Relaxed structures: P63/mmc RhTe(10-10) on Pmn21 TaIrTe4(001)

6 cells of RhTe(10-10) on 3 of TaIrTe4(001), with [0001] along [100]; the film is strained by +4.3% and +0.6% in the plane and −2.7% along its normal. The learned potential PET-MAD placed the film on the substrate, for up to three pairs of terminations. DFT then relaxed up to 6 Å on each side of the interface, with the rest of the substrate held and the rest of the film rigid, and the same atoms of each slab alone.

The interface (12 Ir, 48 Rh, 12 Ta and 96 Te atoms), relaxed in r2SCAN+rVV10:
168
Lattice="11.4514 0 0 0 12.5387 0 0 0 38.4" pbc="T T F"
Te 1.91 2.228 6.502
Te 5.727 2.228 6.502
Te 9.544 2.228 6.502
Te 1.906 8.669 6.518
Te 5.724 8.669 6.518
Te 9.541 8.669 6.518
Te 0.002 5.413 6.96
Te 3.819 5.413 6.96
Te 7.636 5.413 6.96
Te 0.001 11.709 7.083
Te 3.818 11.709 7.083
Te 7.635 11.709 7.083
Ir 3.815 9.336 8.339
Ir 7.632 9.336 8.339
Ir 11.449 9.336 8.339
Ta 0.003 2.85 8.387
Ta 3.82 2.85 8.387
Ta 7.637 2.85 8.387
Ir 1.91 0.409 8.488
Ir 5.727 0.409 8.488
Ir 9.544 0.409 8.488
Ta 1.914 6.895 8.488
Ta 5.731 6.895 8.488
Ta 9.549 6.895 8.488
Te 1.906 10.568 9.709
Te 5.723 10.568 9.709
Te 9.54 10.568 9.709
Te 1.91 4.335 9.892
Te 5.727 4.335 9.892
Te 9.544 4.335 9.892
Te 0.002 1.037 10.316
Te 3.819 1.037 10.316
Te 7.636 1.037 10.316
Te 0.005 7.537 10.366
Te 3.822 7.537 10.366
Te 7.639 7.537 10.366
Te 3.814 10.289 13.145
Te 7.637 10.263 13.109
Te 0.012 3.874 13.224
Te 3.813 3.871 13.219
Te 7.64 3.858 13.212
Te 0.009 10.295 13.151
Te 5.708 0.809 13.715
Te 9.572 0.815 13.725
Te 1.911 7.088 13.72
Te 5.728 7.075 13.708
Te 9.552 7.078 13.706
Te 1.909 0.827 13.77
Ir 1.915 3.216 15.04
Ir 5.729 3.177 15.005
Ir 9.547 3.188 15.013
Ta 5.74 9.657 15.024
Ta 9.532 9.661 15.027
Ta 1.915 9.668 15.054
Ir 0.01 12.105 15.135
Ir 3.813 12.106 15.123
Ir 7.64 12.104 15.051
Ta 0.006 5.599 15.233
Ta 3.812 5.598 15.226
Ta 7.649 5.601 15.212
Te 0.01 1.943 16.378
Te 3.817 1.941 16.381
Te 7.638 1.926 16.372
Te 3.833 8.197 16.593
Te 7.638 8.196 16.612
Te 11.443 8.199 16.587
Te 5.766 11.528 16.897
Te 9.505 11.517 16.914
Te 1.918 11.476 16.99
Te 1.915 4.938 17.134
Te 5.741 4.889 17.076
Te 9.536 4.894 17.095
Te 4.959 2.201 19.873
Te 10.63 2.202 19.88
Te 4.904 6.439 19.922
Te 10.685 6.445 19.913
Te 4.866 10.525 19.928
Te 10.721 10.526 19.91
Rh 0.606 0.146 21.004
Rh 3.531 0.146 21.004
Rh 6.336 0.12 21.024
Rh 9.254 0.119 21.024
Rh 0.601 4.288 20.993
Rh 3.535 4.285 20.996
Rh 6.337 4.313 21.018
Rh 9.253 4.312 21.016
Rh 6.332 8.481 21.023
Rh 9.256 8.482 21.018
Rh 0.63 8.48 21.053
Rh 3.508 8.478 21.059
Te 2.069 2.221 21.871
Te 7.794 2.211 21.878
Te 2.066 6.361 21.904
Te 7.797 6.394 21.886
Te 2.067 10.595 21.908
Te 7.796 10.577 21.885
Te 4.928 0.132 23.187
Te 10.661 0.131 23.187
Te 4.931 4.301 23.182
Te 10.658 4.302 23.18
Te 4.941 8.486 23.206
Te 10.648 8.486 23.201
Rh 0.64 2.219 24.211
Rh 3.498 2.221 24.212
Rh 6.362 2.215 24.214
Rh 9.227 2.215 24.215
Rh 0.634 6.382 24.219
Rh 3.504 6.382 24.22
Rh 6.365 6.39 24.215
Rh 9.225 6.394 24.216
Rh 0.634 10.588 24.223
Rh 3.502 10.592 24.224
Rh 6.364 10.583 24.211
Rh 9.227 10.584 24.212
Te 2.069 0.127 25.29
Te 7.794 0.127 25.29
Te 2.069 4.307 25.29
Te 7.794 4.307 25.29
Te 2.069 8.486 25.29
Te 7.794 8.486 25.29
Te 4.933 2.216 26.494
Te 10.659 2.216 26.494
Te 4.933 6.395 26.494
Te 10.659 6.395 26.494
Te 4.933 10.575 26.494
Te 10.659 10.575 26.494
Rh 0.634 0.121 27.607
Rh 3.5 0.128 27.606
Rh 6.36 0.121 27.607
Rh 9.225 0.128 27.606
Rh 0.634 4.301 27.607
Rh 3.5 4.307 27.606
Rh 6.36 4.301 27.607
Rh 9.225 4.307 27.606
Rh 0.634 8.481 27.607
Rh 3.5 8.487 27.606
Rh 6.36 8.481 27.607
Rh 9.225 8.487 27.606
Te 2.07 2.213 28.607
Te 7.795 2.213 28.607
Te 2.07 6.392 28.607
Te 7.795 6.392 28.607
Te 2.07 10.572 28.607
Te 7.795 10.572 28.607
Te 4.936 0.12 29.936
Te 10.661 0.12 29.936
Te 4.936 4.3 29.936
Te 10.661 4.3 29.936
Te 4.936 8.479 29.936
Te 10.661 8.479 29.936
Rh 0.69 2.2 30.809
Rh 3.452 2.215 30.806
Rh 6.416 2.2 30.809
Rh 9.178 2.215 30.806
Rh 0.69 6.38 30.809
Rh 3.452 6.395 30.806
Rh 6.416 6.38 30.809
Rh 9.178 6.395 30.806
Rh 0.69 10.559 30.809
Rh 3.452 10.574 30.806
Rh 6.416 10.559 30.809
Rh 9.178 10.574 30.806
Te 2.072 0.12 31.976
Te 7.798 0.12 31.976
Te 2.072 4.299 31.976
Te 7.798 4.299 31.976
Te 2.072 8.479 31.976
Te 7.798 8.479 31.976

The strained slab of P63/mmc RhTe(10-10) alone (48 Rh and 48 Te atoms), relaxed in r2SCAN+rVV10:
96
Lattice="11.4514 0 0 0 12.5387 0 0 0 25.6" pbc="T T F"
Te 4.939 2.222 6.767
Te 10.664 2.222 6.767
Te 4.939 6.401 6.767
Te 10.664 6.401 6.767
Te 4.939 10.581 6.767
Te 10.664 10.581 6.767
Rh 0.613 0.135 7.915
Rh 3.538 0.128 7.914
Rh 6.339 0.135 7.915
Rh 9.264 0.128 7.914
Rh 0.613 4.315 7.915
Rh 3.538 4.307 7.915
Rh 6.339 4.315 7.915
Rh 9.263 4.307 7.914
Rh 0.613 8.495 7.915
Rh 3.538 8.487 7.915
Rh 6.339 8.495 7.915
Rh 9.263 8.487 7.915
Te 2.076 2.222 8.785
Te 7.802 2.222 8.785
Te 2.076 6.401 8.785
Te 7.802 6.401 8.785
Te 2.076 10.581 8.785
Te 7.801 10.581 8.785
Te 4.938 0.134 10.087
Te 10.664 0.134 10.087
Te 4.938 4.313 10.087
Te 10.664 4.313 10.087
Te 4.938 8.493 10.087
Te 10.663 8.493 10.087
Rh 0.642 2.224 11.116
Rh 3.508 2.225 11.118
Rh 6.368 2.224 11.116
Rh 9.233 2.225 11.118
Rh 0.642 6.404 11.116
Rh 3.508 6.404 11.118
Rh 6.368 6.404 11.116
Rh 9.233 6.404 11.118
Rh 0.642 10.584 11.116
Rh 3.508 10.584 11.118
Rh 6.368 10.584 11.116
Rh 9.233 10.584 11.118
Te 2.075 0.135 12.196
Te 7.8 0.135 12.196
Te 2.075 4.315 12.196
Te 7.8 4.315 12.196
Te 2.075 8.495 12.196
Te 7.8 8.495 12.196
Te 4.939 2.224 13.401
Te 10.665 2.224 13.401
Te 4.939 6.403 13.401
Te 10.665 6.403 13.401
Te 4.939 10.583 13.401
Te 10.665 10.583 13.401
Rh 0.64 0.13 14.513
Rh 3.506 0.136 14.513
Rh 6.366 0.13 14.513
Rh 9.231 0.136 14.513
Rh 0.64 4.309 14.513
Rh 3.506 4.315 14.513
Rh 6.366 4.309 14.513
Rh 9.231 4.315 14.513
Rh 0.64 8.489 14.513
Rh 3.506 8.495 14.513
Rh 6.366 8.489 14.513
Rh 9.231 8.495 14.513
Te 2.076 2.221 15.514
Te 7.801 2.221 15.514
Te 2.076 6.4 15.514
Te 7.801 6.4 15.514
Te 2.076 10.58 15.514
Te 7.801 10.58 15.514
Te 4.942 0.128 16.843
Te 10.667 0.128 16.843
Te 4.942 4.308 16.843
Te 10.667 4.308 16.843
Te 4.942 8.487 16.843
Te 10.667 8.487 16.843
Rh 0.696 2.208 17.715
Rh 3.458 2.223 17.712
Rh 6.422 2.208 17.715
Rh 9.184 2.223 17.712
Rh 0.696 6.388 17.715
Rh 3.458 6.403 17.712
Rh 6.422 6.388 17.715
Rh 9.184 6.403 17.712
Rh 0.696 10.568 17.715
Rh 3.458 10.582 17.712
Rh 6.422 10.568 17.715
Rh 9.184 10.582 17.712
Te 2.078 0.128 18.882
Te 7.804 0.128 18.882
Te 2.078 4.307 18.882
Te 7.804 4.307 18.882
Te 2.078 8.487 18.882
Te 7.804 8.487 18.882
